Relaxed structures from a DFT study of the I2 stacking fault on (0001) in a random wurtzite Ga0.5In0.5N alloy

They can include metastable forms and reference structures, such as a clean host or a free molecule. Learned potentials proposed many of the starting structures, and made any amorphous part.

The alloy (36 Ga, 36 In and 72 N atoms), relaxed in r2SCAN:
144
Lattice="10.089 -5.8249 0 0 11.6497 0 0 1.9416 16.3617" pbc="T T T"
Ga 6.77 -1.961 0.303
In 5.147 0.969 0.329
In 6.75 3.888 0.312
Ga 5.082 6.75 0.283
Ga 1.645 6.782 0.326
Ga 8.365 6.789 0.311
In 3.399 9.612 0.283
In 10.051 -1.83 0.395
In 1.66 0.945 0.351
Ga 8.399 0.997 0.373
Ga 10.053 3.823 0.366
In 3.376 3.983 0.353
N 8.409 6.741 2.244
N 6.889 -1.896 2.262
N 10.051 3.719 2.301
N 5.082 6.584 2.255
N 1.532 6.697 2.328
N 8.329 1.011 2.391
N 6.572 3.818 2.44
N 3.422 9.656 2.418
N 10.083 -1.748 2.544
N 1.846 1.049 2.5
N 5.059 1.155 2.489
N 3.332 3.939 2.516
In 10.07 -3.843 3.016
In 5.14 -0.919 3.033
Ga 8.386 -0.89 3.04
Ga 10.032 1.896 2.973
In 3.364 7.618 3.011
Ga 6.711 2.007 3.084
Ga 3.408 2.05 3.103
Ga 5.025 4.802 3.093
In 8.366 4.788 3.096
Ga 1.682 4.873 3.097
In 6.724 7.747 3.068
In 1.651 10.622 3.075
N 10.072 2.084 4.94
N 8.259 -1.001 5.019
N 6.734 2.163 5.025
N 9.889 -4.002 5.126
N 3.374 2.098 5.07
N 1.786 4.792 5.057
N 5.091 4.863 5.081
N 5.191 -1.016 5.151
N 3.535 7.63 5.157
N 1.544 10.569 5.227
N 8.36 4.851 5.256
N 6.734 7.716 5.267
In 10.048 -1.979 5.737
In 8.379 1.037 5.749
Ga 3.44 3.952 5.732
In 1.648 6.823 5.748
Ga 6.731 -1.994 5.794
In 1.648 0.999 5.76
In 5.101 1.027 5.785
Ga 6.701 3.944 5.811
Ga 9.986 3.865 5.812
Ga 5.105 6.698 5.795
Ga 8.374 6.722 5.848
In 3.416 9.663 5.788
N 3.495 3.977 7.71
N 5.053 6.608 7.746
N 6.656 -1.918 7.759
N 9.921 3.804 7.797
N 6.701 3.894 7.823
N 8.526 6.66 7.806
N 10.072 -2.099 7.888
N 5.226 0.935 7.93
N 1.624 1.062 7.892
N 8.364 1.129 7.901
N 1.474 6.914 7.878
N 3.484 9.798 7.921
Ga 10.062 -3.96 8.493
Ga 5.11 -0.95 8.484
In 8.402 -0.921 8.523
In 3.444 1.978 8.513
Ga 6.745 2.03 8.526
Ga 9.976 1.994 8.545
Ga 5.079 4.817 8.497
Ga 8.361 4.809 8.476
In 1.694 4.872 8.512
In 3.38 7.73 8.49
In 6.754 7.692 8.454
In 1.606 10.667 8.484
N 5.109 -0.997 10.43
N 10.076 -4.032 10.453
N 9.926 1.94 10.525
N 6.73 2.127 10.495
N 5.021 4.836 10.541
N 8.356 4.846 10.488
N 3.363 7.632 10.613
N 6.73 7.566 10.599
N 1.552 10.732 10.628
N 8.578 -0.884 10.663
N 3.525 2.036 10.658
N 1.708 5.018 10.667
In 8.41 -2.938 11.25
In 6.759 0.096 11.244
In 1.659 2.93 11.201
Ga 5.12 2.963 11.238
Ga 8.364 2.983 11.152
Ga 6.685 5.723 11.205
Ga 9.989 5.788 11.152
In 3.392 -0.014 11.284
Ga 3.402 5.82 11.26
Ga 0.058 5.931 11.25
In 1.634 8.698 11.27
In 5.068 8.697 11.303
N 8.302 3.008 13.111
N 10.017 5.823 13.099
N 5.187 2.785 13.239
N 6.55 5.721 13.21
N 0.148 6.008 13.222
N 3.397 5.971 13.245
N 1.661 2.913 13.332
N 8.234 -2.811 13.381
N 6.637 -0.092 13.389
N 1.827 8.73 13.41
N 3.512 -0.134 13.464
N 5.068 8.729 13.457
In 3.454 3.913 13.891
Ga 6.726 3.856 13.879
Ga 5.036 6.814 13.925
In 10.04 -1.835 13.99
In 1.668 0.89 13.955
Ga 5.099 0.916 13.995
In 8.38 1.038 13.951
In 10.073 3.867 13.98
In 8.308 6.779 13.95
Ga 1.767 6.863 13.951
Ga 6.651 -1.93 14.067
Ga 3.433 9.619 14.073
N 6.899 3.849 15.856
N 1.655 6.926 15.914
N 5.094 6.901 15.874
N 5.175 0.889 15.963
N 3.394 3.906 16.016
N 3.366 9.502 16.049
N 6.714 -1.938 16.061
N 9.946 -1.929 16.13
N 8.284 1.091 16.095
N 8.538 6.852 16.094
N 1.558 12.487 16.097
N 10.068 3.86 16.151

The alloy (36 Ga, 36 In and 72 N atoms), relaxed in r2SCAN:
144
Lattice="10.089 -5.8249 0 0 11.6497 0 1.6815 -0.9708 16.3652" pbc="T T T"
Ga 6.767 -1.965 0.302
In 5.138 0.976 0.322
In 6.745 3.895 0.312
Ga 1.648 6.78 0.324
Ga 5.08 6.751 0.282
Ga 8.36 6.788 0.31
In 3.4 9.61 0.279
In 10.049 -1.84 0.385
In 1.657 0.953 0.352
Ga 8.396 1 0.373
Ga 10.053 3.826 0.371
In 3.372 3.994 0.355
N 8.408 6.743 2.243
N 6.887 -1.9 2.262
N 10.052 3.72 2.308
N 5.082 6.586 2.256
N 1.536 6.697 2.323
N 8.328 1.013 2.387
N 6.574 3.82 2.442
N 3.425 9.653 2.413
N 10.082 -1.753 2.536
N 1.845 1.051 2.499
N 5.057 1.16 2.48
N 3.332 3.941 2.516
In 10.07 -3.845 3.019
In 5.139 -0.913 3.022
Ga 8.385 -0.886 3.031
Ga 10.034 1.892 2.97
In 3.364 7.619 3.014
Ga 3.408 2.05 3.101
Ga 6.711 2.004 3.079
Ga 5.026 4.804 3.094
In 8.367 4.792 3.1
Ga 1.679 4.874 3.09
In 6.726 7.746 3.077
In 1.658 10.623 3.074
N 10.08 2.071 4.938
N 8.258 -0.989 5.007
N 6.736 2.152 5.02
N 1.779 4.795 5.046
N 9.894 -4.008 5.13
N 5.194 -0.999 5.137
N 3.371 2.093 5.067
N 5.094 4.862 5.084
N 3.538 7.633 5.159
N 1.56 10.564 5.228
N 8.368 4.848 5.264
N 6.744 7.717 5.282
In 10.037 -1.975 5.719
Ga 3.428 3.95 5.713
In 3.439 -1.982 5.794
Ga 6.732 -1.977 5.78
In 1.65 0.993 5.77
In 5.099 1.035 5.801
In 8.384 1.042 5.766
Ga 6.708 3.926 5.801
Ga 10.002 3.852 5.797
Ga 5.106 6.701 5.797
In 1.657 6.817 5.762
Ga 8.391 6.716 5.87
N 6.649 -1.89 7.731
N 3.469 3.984 7.678
N 9.949 3.776 7.768
N 6.709 3.853 7.806
N 5.051 6.617 7.752
N 10.033 -2.091 7.861
N 3.532 -1.835 7.927
N 1.619 1.042 7.908
N 8.375 1.139 7.926
N 8.554 6.646 7.85
N 1.494 6.895 7.898
N 5.203 0.96 7.952
Ga 5.085 4.793 8.424
Ga 8.379 4.751 8.442
In 6.767 7.721 8.407
Ga 10.095 -3.922 8.521
Ga 5.143 -0.919 8.518
In 8.374 -0.914 8.532
In 3.411 2.01 8.526
In 1.66 4.838 8.513
In 3.382 7.754 8.512
In 1.625 10.63 8.464
Ga 6.74 1.998 8.578
Ga 10.003 1.989 8.567
N 8.396 4.639 10.42
N 5.024 4.714 10.394
N 10.238 -3.819 10.498
N 5.233 -0.881 10.498
N 6.759 7.736 10.535
N 10.041 1.949 10.56
N 6.699 1.951 10.59
N 3.254 7.818 10.648
N 1.675 10.523 10.604
N 8.411 -0.802 10.665
N 3.372 2.122 10.675
N 1.519 4.836 10.667
In 3.387 0.021 11.178
Ga 10.049 0.08 11.231
Ga 8.365 2.837 11.205
Ga 5.067 2.941 11.221
In 6.729 5.73 11.231
In 10.04 5.799 11.193
Ga 1.603 8.687 11.215
In 5.069 -2.881 11.306
In 8.462 -2.865 11.27
Ga 6.777 0.06 11.252
Ga 1.702 2.978 11.258
In 3.356 5.776 11.26
N 9.985 0.11 13.176
N 8.229 2.835 13.208
N 1.803 3.063 13.231
N 5.068 3.093 13.209
N 1.627 8.721 13.151
N 6.839 -0.112 13.252
N 3.365 0.005 13.313
N 9.892 5.924 13.335
N 8.324 -3.008 13.411
N 3.52 5.809 13.398
N 6.743 5.809 13.405
N 5.193 8.62 13.48
In 5.126 1.039 13.893
Ga 8.395 0.959 13.888
Ga 3.432 3.944 13.94
Ga 6.711 3.915 13.918
In 9.996 3.871 13.949
Ga 6.783 -1.988 14.002
In 10.058 -1.873 13.973
In 1.623 1.043 13.969
In 1.685 6.77 14.006
In 3.356 9.642 13.977
Ga 5.121 6.708 14.057
Ga 8.32 6.799 14.055
N 8.573 0.945 15.863
N 3.33 4.013 15.905
N 6.77 3.993 15.869
N 6.857 -2.02 15.969
N 5.067 1.009 16.016
N 5.051 6.588 16.038
N 11.621 -4.851 16.114
N 9.964 -1.821 16.111
N 10.218 3.941 16.094
N 8.39 6.793 16.053
N 3.241 9.581 16.115
N 1.665 6.772 16.169

The alloy (36 Ga, 36 In and 72 N atoms), relaxed in r2SCAN:
144
Lattice="10.089 -5.8249 0 0 11.6497 0 -1.6815 -0.9708 16.3663" pbc="T T T"
Ga 8.364 -4.863 0.311
Ga 6.773 -1.967 0.298
In 1.652 0.949 0.344
In 5.139 0.969 0.321
In 6.753 3.894 0.312
Ga 5.083 6.747 0.284
Ga 1.645 6.784 0.327
In 3.396 9.607 0.281
In 10.048 -1.836 0.388
Ga 8.399 1 0.371
In 3.367 3.981 0.35
Ga -0.033 9.651 0.368
N 8.41 -4.907 2.242
N 6.888 -1.899 2.258
N 5.085 6.588 2.258
N 1.535 6.7 2.329
N -0.034 9.547 2.304
N 3.422 -1.997 2.415
N 8.331 1.014 2.386
N 6.577 3.821 2.442
N 1.842 1.053 2.486
N 5.056 1.16 2.478
N 3.332 3.939 2.514
N -0.008 4.075 2.54
In 5.139 -0.913 3.02
Ga 8.381 -0.886 3.031
In -0.017 1.98 3.019
In 3.368 7.618 3.02
Ga -0.055 7.721 2.973
In 6.728 -3.901 3.076
In 1.657 -1.019 3.072
Ga 3.404 2.046 3.096
Ga 6.71 2.004 3.076
Ga 5.026 4.803 3.091
In 8.37 4.793 3.101
Ga 1.68 4.872 3.092
N -0.012 7.905 4.942
N 8.242 -0.99 5.007
N 6.73 2.151 5.016
N 5.182 -0.996 5.134
N -0.199 1.824 5.127
N 3.36 2.086 5.058
N 1.781 4.788 5.051
N 5.093 4.86 5.082
N 1.559 -1.066 5.222
N 3.545 7.629 5.172
N 6.739 -3.926 5.279
N 8.369 4.856 5.264
In -0.065 3.856 5.714
Ga 3.435 3.934 5.713
In 1.654 6.816 5.748
In 3.426 -1.978 5.787
Ga 6.71 -1.974 5.789
In 1.638 1.007 5.793
In 5.086 1.039 5.797
In 8.377 1.04 5.757
Ga 6.71 3.928 5.793
Ga 5.12 6.695 5.807
Ga -0.078 9.695 5.797
Ga 8.382 -4.92 5.866
N 6.599 -1.882 7.744
N 3.493 3.937 7.68
N 8.54 -4.979 7.838
N 6.725 3.854 7.793
N 5.091 6.596 7.772
N -0.114 9.632 7.77
N 3.503 -1.847 7.918
N 5.184 0.965 7.943
N 1.581 1.075 7.933
N 8.368 1.131 7.917
N -0.081 3.759 7.855
N 1.493 6.882 7.886
Ga 5.093 4.761 8.433
Ga 8.387 4.777 8.415
In 6.779 -3.903 8.453
In 1.647 -0.982 8.511
Ga 5.084 -0.902 8.529
In 8.334 -0.922 8.54
Ga -0.038 1.941 8.541
Ga 6.731 2.005 8.55
In 1.683 4.813 8.463
In 3.394 7.727 8.467
Ga -0.087 7.826 8.519
In 3.395 1.974 8.591
N 5.044 4.627 10.418
N 8.412 4.705 10.385
N 5.06 -0.804 10.512
N 6.685 1.96 10.544
N -0.005 2.108 10.534
N -0.112 7.841 10.481
N 6.901 -3.808 10.61
N 1.675 4.709 10.593
N 3.418 7.709 10.585
N 8.239 -0.969 10.684
N 1.832 -0.901 10.662
N 3.332 1.926 10.757
Ga 8.344 2.89 11.123
In -0.026 0.038 11.159
Ga 6.668 0.087 11.202
Ga 5.018 2.834 11.244
In 6.715 5.775 11.165
In 5.104 -2.835 11.266
Ga 8.462 -2.829 11.255
Ga 3.433 0.015 11.275
Ga 1.67 2.906 11.272
In 3.41 5.716 11.301
In -0.024 5.829 11.256
In 1.692 8.716 11.315
N 8.376 2.918 13.072
N 8.558 -2.75 13.226
N 6.611 0.114 13.152
N 4.886 2.838 13.241
N 3.505 -0.142 13.269
N -0.024 0.013 13.294
N 1.689 3.066 13.254
N 6.546 5.913 13.312
N 4.975 -3.008 13.411
N 0.152 5.832 13.399
N 3.393 5.799 13.456
N 1.831 8.601 13.489
In 1.766 1.003 13.885
Ga 5.036 0.955 13.902
Ga 3.348 3.897 13.94
In 6.66 3.871 13.944
In 8.344 -4.764 13.971
Ga 3.429 -2.007 14.011
In 6.71 -1.868 13.96
In 8.401 0.968 13.98
Ga 0.073 3.96 13.953
In 0.002 9.649 13.959
Ga 1.761 6.702 14.076
Ga 4.977 6.794 14.055
N 5.211 0.942 15.872
N -0.034 4.02 15.916
N 3.406 3.984 15.887
N 3.494 -2.03 15.976
N 1.704 0.994 16.009
N 8.256 -4.846 16.114
N 6.604 -1.82 16.102
N 6.863 3.94 16.09
N 1.688 6.584 16.052
N 5.036 6.789 16.053
N -0.123 9.578 16.098
N 8.389 0.953 16.152

The alloy (36 Ga, 36 In and 72 N atoms), relaxed in r2SCAN:
144
Lattice="10.089 -5.8249 0 0 11.6497 0 1.6815 0.9708 16.3607" pbc="T T T"
Ga 6.752 -1.972 0.299
In 5.133 0.972 0.31
In 6.759 3.895 0.316
In 3.366 3.982 0.347
Ga 5.085 6.75 0.287
Ga 1.643 6.785 0.345
Ga 8.376 6.794 0.311
In 3.412 9.602 0.293
In 10.028 -1.834 0.383
In 1.657 0.96 0.36
Ga 8.389 0.999 0.36
Ga 10.08 3.833 0.372
N 8.415 6.756 2.244
N 6.876 -1.897 2.257
N 10.067 3.729 2.311
N 5.084 6.595 2.261
N 1.539 6.703 2.339
N 8.328 1.016 2.38
N 6.579 3.825 2.443
N 3.428 9.656 2.424
N 10.078 -1.748 2.538
N 1.846 1.059 2.501
N 5.055 1.164 2.473
N 3.333 3.94 2.512
In 10.075 -3.839 3.03
In 5.138 -0.906 3.031
Ga 8.377 -0.884 3.023
Ga 10.035 1.899 2.97
In 3.366 7.622 3.033
Ga 6.712 2.009 3.072
Ga 3.406 2.054 3.105
Ga 5.027 4.804 3.087
In 8.374 4.798 3.091
Ga 1.681 4.875 3.089
In 6.728 7.753 3.078
In 1.662 10.635 3.086
N 10.078 2.078 4.94
N 8.244 -0.99 4.997
N 6.736 2.16 5.012
N 1.784 4.793 5.047
N 9.895 -4.004 5.141
N 5.182 -1 5.146
N 3.364 2.093 5.071
N 5.094 4.861 5.077
N 3.53 7.635 5.183
N 1.551 10.583 5.239
N 8.363 4.857 5.255
N 6.736 7.727 5.28
In 10.03 -1.964 5.705
In 8.378 1.038 5.75
Ga 3.438 3.949 5.719
Ga 6.723 -1.969 5.792
In 1.646 1.007 5.808
In 5.099 1.041 5.785
Ga 6.709 3.935 5.8
Ga 9.992 3.863 5.795
Ga 5.11 6.695 5.795
In 1.643 6.81 5.769
In 3.422 9.677 5.803
Ga 8.377 6.725 5.865
N 3.5 3.966 7.688
N 5.067 6.595 7.745
N 10.028 -2.075 7.837
N 6.633 -1.871 7.75
N 9.93 3.785 7.765
N 6.72 3.863 7.809
N 8.524 6.663 7.836
N 5.221 0.964 7.924
N 8.371 1.122 7.901
N 1.473 6.865 7.916
N 3.493 9.819 7.943
N 1.608 1.069 7.962
In 6.742 7.742 8.423
Ga 10.04 -3.896 8.505
Ga 5.107 -0.897 8.513
In 3.453 1.993 8.545
Ga 6.76 2.004 8.549
Ga 9.976 1.99 8.546
In 1.682 4.789 8.508
Ga 5.101 4.785 8.461
Ga 8.375 4.78 8.454
In 3.384 7.727 8.451
In 1.586 10.641 8.489
In 8.381 -0.916 8.554
N 8.377 4.721 10.445
N 10.039 -3.74 10.46
N 5.081 -0.79 10.476
N 6.752 1.971 10.543
N 9.935 1.994 10.523
N 5.077 4.678 10.465
N 6.694 7.806 10.546
N 3.346 7.706 10.558
N 1.503 10.59 10.633
N 8.536 -0.835 10.694
N 3.537 2.013 10.699
N 1.7 4.648 10.66
Ga 10.061 -1.95 11.246
In 1.685 1.019 11.157
Ga 5.148 1.024 11.202
Ga 8.361 1.05 11.228
Ga 9.985 3.832 11.198
Ga 3.419 3.881 11.245
Ga 6.761 3.852 11.156
In 1.587 6.735 11.212
In 8.407 6.751 11.215
In 3.389 9.72 11.212
In 6.746 -1.872 11.333
In 5.047 6.686 11.275
N 9.892 -2.023 13.214
N 5.222 0.903 13.18
N 8.263 1.07 13.203
N 9.994 3.798 13.164
N 6.886 4.022 13.164
N 3.408 4.058 13.207
N 1.713 0.975 13.281
N 1.756 6.687 13.347
N 5.074 6.765 13.427
N 8.288 6.883 13.373
N 3.54 9.566 13.363
N 6.706 -1.959 13.495
In 5.139 2.958 13.841
Ga 6.768 -0.018 13.947
Ga 8.4 2.928 13.865
In 1.662 2.997 13.935
Ga 6.736 5.858 13.946
Ga 8.339 -2.922 14.025
In 3.451 -0.035 13.954
In 9.979 0.008 13.951
In 10.057 5.809 13.973
Ga 3.401 5.87 13.972
In 1.683 8.705 14.009
Ga 5.101 8.636 14.056
N 8.563 2.889 15.847
N 6.852 -0.079 15.922
N 6.773 5.926 15.893
N 3.32 5.962 15.933
N 8.408 -2.92 16.032
N 5.062 2.937 15.973
N 5.048 8.528 16.041
N 11.632 -2.9 16.088
N 9.935 0.111 16.097
N 10.236 5.882 16.118
N 3.273 11.537 16.1
N 11.75 2.897 16.177

The alloy (36 Ga, 36 In and 72 N atoms), relaxed in r2SCAN:
144
Lattice="10.089 -5.8249 0 0 11.6497 0 -1.6815 0.9708 16.3636" pbc="T T T"
Ga 6.771 -1.968 0.312
In 5.14 0.98 0.309
In 6.743 3.902 0.308
Ga 1.633 6.789 0.315
Ga 5.065 6.764 0.29
Ga 8.367 6.786 0.323
In 3.423 9.606 0.287
In 10.034 -1.851 0.383
In 1.667 0.936 0.362
Ga 8.396 1.004 0.363
In 3.341 4.005 0.35
Ga -0.019 9.649 0.364
N 6.883 -1.898 2.268
N 5.071 6.601 2.262
N 1.532 6.701 2.316
N 8.406 6.748 2.254
N -0.031 9.546 2.303
N 8.329 1.017 2.382
N 6.572 3.826 2.437
N 3.427 9.656 2.417
N 1.843 1.05 2.504
N 5.056 1.164 2.472
N 3.326 3.945 2.513
N -0.01 4.072 2.538
In 5.139 -0.907 3.026
Ga 8.381 -0.885 3.028
In -0.018 1.979 3.029
In 3.353 7.624 3.028
Ga -0.055 7.72 2.969
Ga 6.71 2.011 3.071
Ga 3.405 2.053 3.097
Ga 5.022 4.808 3.084
In 8.368 4.791 3.096
Ga 1.677 4.878 3.087
In 6.722 7.751 3.085
In 1.657 10.626 3.079
N -0.007 7.901 4.938
N 8.249 -0.992 5.005
N 6.737 2.16 5.011
N 1.785 4.798 5.041
N 5.182 -1 5.14
N -0.197 1.82 5.141
N 3.365 2.095 5.063
N 5.096 4.863 5.075
N 3.529 7.638 5.173
N 1.549 10.579 5.231
N 8.363 4.854 5.261
N 6.738 7.725 5.293
In 8.38 1.04 5.747
In -0.05 3.859 5.706
Ga 3.438 3.951 5.709
In 3.421 -1.973 5.798
Ga 6.719 -1.966 5.795
In 1.647 1.004 5.792
In 5.099 1.041 5.782
Ga 6.709 3.932 5.804
Ga 5.102 6.697 5.795
In 1.648 6.812 5.772
Ga -0.094 9.685 5.796
Ga 8.384 6.719 5.876
N 3.505 3.971 7.673
N 5.05 6.602 7.745
N 6.619 -1.867 7.759
N -0.035 3.754 7.839
N 6.72 3.851 7.818
N -0.153 9.605 7.764
N 3.485 -1.824 7.932
N 5.214 0.963 7.921
N 1.611 1.067 7.94
N 8.376 1.118 7.898
N 8.539 6.653 7.86
N 1.485 6.872 7.913
In 6.74 7.734 8.398
Ga 5.082 -0.889 8.524
In 8.39 -0.927 8.527
Ga -0.02 1.937 8.515
In 3.442 2.002 8.525
In 1.706 4.807 8.516
Ga 5.101 4.789 8.452
Ga 8.379 4.751 8.467
In 3.379 7.75 8.477
Ga -0.104 7.811 8.54
In 1.585 10.651 8.491
Ga 6.758 1.98 8.558
N 5.087 4.697 10.447
N 6.71 -3.87 10.521
N 5.023 -0.771 10.496
N 0.005 2.111 10.481
N 8.378 4.655 10.472
N -0.139 7.804 10.508
N 6.75 1.908 10.56
N 3.339 7.762 10.589
N 1.487 10.619 10.626
N 8.543 -0.877 10.662
N 3.512 2.047 10.664
N 1.758 4.697 10.668
Ga 6.722 3.792 11.143
In 8.446 6.719 11.117
In 6.714 -1.88 11.249
In 1.713 1.021 11.219
Ga 8.404 0.996 11.211
Ga 5.082 1.051 11.22
Ga 0.032 3.926 11.234
Ga -0.067 9.623 11.215
In 3.34 -1.889 11.304
Ga 3.463 3.896 11.257
In 5.039 6.712 11.263
In 1.596 6.767 11.26
N 6.65 3.806 13.119
N 8.498 0.883 13.173
N 4.931 1.054 13.204
N 0.013 4.023 13.208
N 3.547 4.038 13.238
N 8.45 6.761 13.246
N 0.136 9.545 13.193
N 6.521 -2.002 13.383
N 1.845 0.919 13.372
N 1.687 6.776 13.412
N 4.918 6.893 13.411
N 3.337 9.701 13.485
Ga 5.063 2.926 13.862
In 1.774 2.996 13.894
Ga 0.014 5.866 13.922
In 8.386 -2.882 13.962
Ga 3.431 -0.018 13.978
In 6.67 0.052 13.966
In 8.41 2.868 13.96
In 6.69 5.803 13.969
Ga 3.355 5.883 13.965
Ga 1.71 8.652 14.003
In 0.071 11.55 13.956
Ga 4.953 8.737 14.074
N 5.214 2.892 15.844
N 3.514 -0.08 15.95
N 3.388 5.942 15.908
N -0.069 5.967 15.89
N 1.697 2.958 16.019
N 1.664 8.543 16.001
N 8.274 -2.926 16.114
N 6.594 0.121 16.109
N 8.384 2.896 16.137
N 6.866 5.878 16.114
N 5.031 8.73 16.07
N -0.097 11.511 16.099

The alloy (36 Ga, 36 In and 72 N atoms), relaxed in r2SCAN:
144
Lattice="10.089 -5.8249 0 0 11.6497 0 0 -1.9416 16.3564" pbc="T T T"
Ga 8.371 -4.862 0.317
Ga 6.771 -1.984 0.311
In 5.149 0.963 0.336
In 6.744 3.924 0.301
In 3.375 4.021 0.33
Ga 1.637 6.8 0.339
Ga 5.077 6.766 0.272
In 3.386 9.601 0.292
In 10.062 -1.843 0.373
In 1.679 0.955 0.38
Ga 8.394 0.998 0.388
Ga 10.053 3.836 0.353
N 8.407 -4.907 2.248
N 5.077 6.594 2.249
N 6.884 -1.909 2.267
N 10.05 3.726 2.297
N 1.535 6.704 2.333
N 3.414 -1.998 2.424
N 8.33 1.011 2.399
N 6.572 3.828 2.431
N 10.087 -1.754 2.532
N 1.845 1.05 2.519
N 5.059 1.154 2.494
N 3.334 3.947 2.499
In 10.069 -3.846 3.025
In 5.136 -0.921 3.029
Ga 8.384 -0.892 3.027
Ga 10.033 1.899 2.973
In 3.363 7.619 3.032
In 6.723 -3.907 3.084
In 1.649 -1.025 3.09
Ga 6.712 2.011 3.073
Ga 3.409 2.055 3.097
Ga 5.025 4.807 3.084
In 8.365 4.79 3.101
Ga 1.683 4.875 3.086
N 10.082 2.081 4.943
N 8.25 -0.994 5.003
N 6.742 2.165 5.012
N 1.788 4.796 5.043
N 9.89 -4.007 5.136
N 5.184 -1.004 5.147
N 3.366 2.098 5.062
N 5.096 4.864 5.073
N 1.55 -1.07 5.243
N 3.532 7.636 5.18
N 6.736 -3.925 5.286
N 8.363 4.855 5.263
In 10.039 -1.969 5.702
In 8.381 1.038 5.749
Ga 3.441 3.948 5.713
In 3.423 -1.974 5.808
Ga 6.724 -1.971 5.797
In 1.648 1.01 5.792
In 5.101 1.044 5.773
Ga 6.706 3.935 5.805
Ga 9.993 3.862 5.805
Ga 5.107 6.695 5.798
In 1.648 6.812 5.77
Ga 8.377 -4.927 5.87
N 3.507 3.958 7.676
N 5.059 6.594 7.747
N 8.521 -4.993 7.845
N 10.048 -2.082 7.833
N 6.635 -1.87 7.761
N 9.932 3.784 7.777
N 6.713 3.862 7.813
N 3.496 -1.828 7.948
N 5.226 0.973 7.912
N 1.609 1.075 7.941
N 8.381 1.119 7.903
N 1.485 6.867 7.916
In 6.734 -3.915 8.425
Ga 10.045 -3.904 8.505
In 1.59 -0.991 8.483
Ga 5.106 -0.878 8.509
In 8.403 -0.925 8.538
In 3.451 1.989 8.541
Ga 9.988 1.985 8.549
In 1.703 4.79 8.497
Ga 5.09 4.786 8.465
Ga 8.365 4.768 8.459
In 3.388 7.733 8.471
Ga 6.766 2.001 8.551
N 10.031 -3.755 10.461
N 5.07 -0.744 10.473
N 6.774 1.962 10.546
N 9.96 1.985 10.53
N 5.048 4.685 10.466
N 8.35 4.688 10.451
N 6.674 -3.855 10.552
N 1.506 -1.02 10.624
N 1.747 4.651 10.641
N 3.353 7.728 10.582
N 8.581 -0.869 10.679
N 3.529 2.003 10.688
In 8.386 -4.931 11.189
In 3.389 -1.896 11.202
In 1.677 1.044 11.209
Ga 8.392 1.012 11.213
Ga 5.156 1.069 11.222
Ga 6.703 3.844 11.164
Ga 9.997 3.841 11.166
Ga 0.044 3.864 11.229
In 1.61 6.721 11.231
In 6.74 -1.851 11.253
Ga 3.424 3.848 11.277
In 5.034 6.682 11.323
N 10.076 3.864 13.108
N 8.322 0.903 13.177
N 5.231 1.109 13.217
N 0.094 3.765 13.186
N 6.591 4 13.165
N 8.214 -4.935 13.338
N 3.4 3.888 13.264
N 3.517 -2 13.362
N 6.576 -1.853 13.386
N 1.698 1.127 13.359
N 1.813 6.646 13.374
N 5.014 6.763 13.493
Ga 6.736 0.03 13.925
In 3.478 0.073 13.916
In 8.327 2.931 13.902
Ga 1.733 2.986 13.92
Ga 5.057 2.984 13.858
In 1.698 8.695 13.942
In 10.061 -5.814 13.969
Ga 5.077 -2.958 14.02
In 8.355 -2.896 13.977
In 10.065 -0.07 13.999
Ga 3.397 5.725 14.025
Ga 6.643 5.801 14.016
N 5.094 3.053 15.82
N 6.894 -0.009 15.893
N 1.644 3.086 15.888
N 5.173 -3.016 15.983
N 3.403 0.046 16.04
N 3.355 5.618 16.013
N 6.725 5.802 16.024
N 9.961 -5.837 16.115
N 8.282 -2.801 16.12
N 8.539 2.985 16.058
N 1.563 8.629 16.089
N 10.059 -0.02 16.166
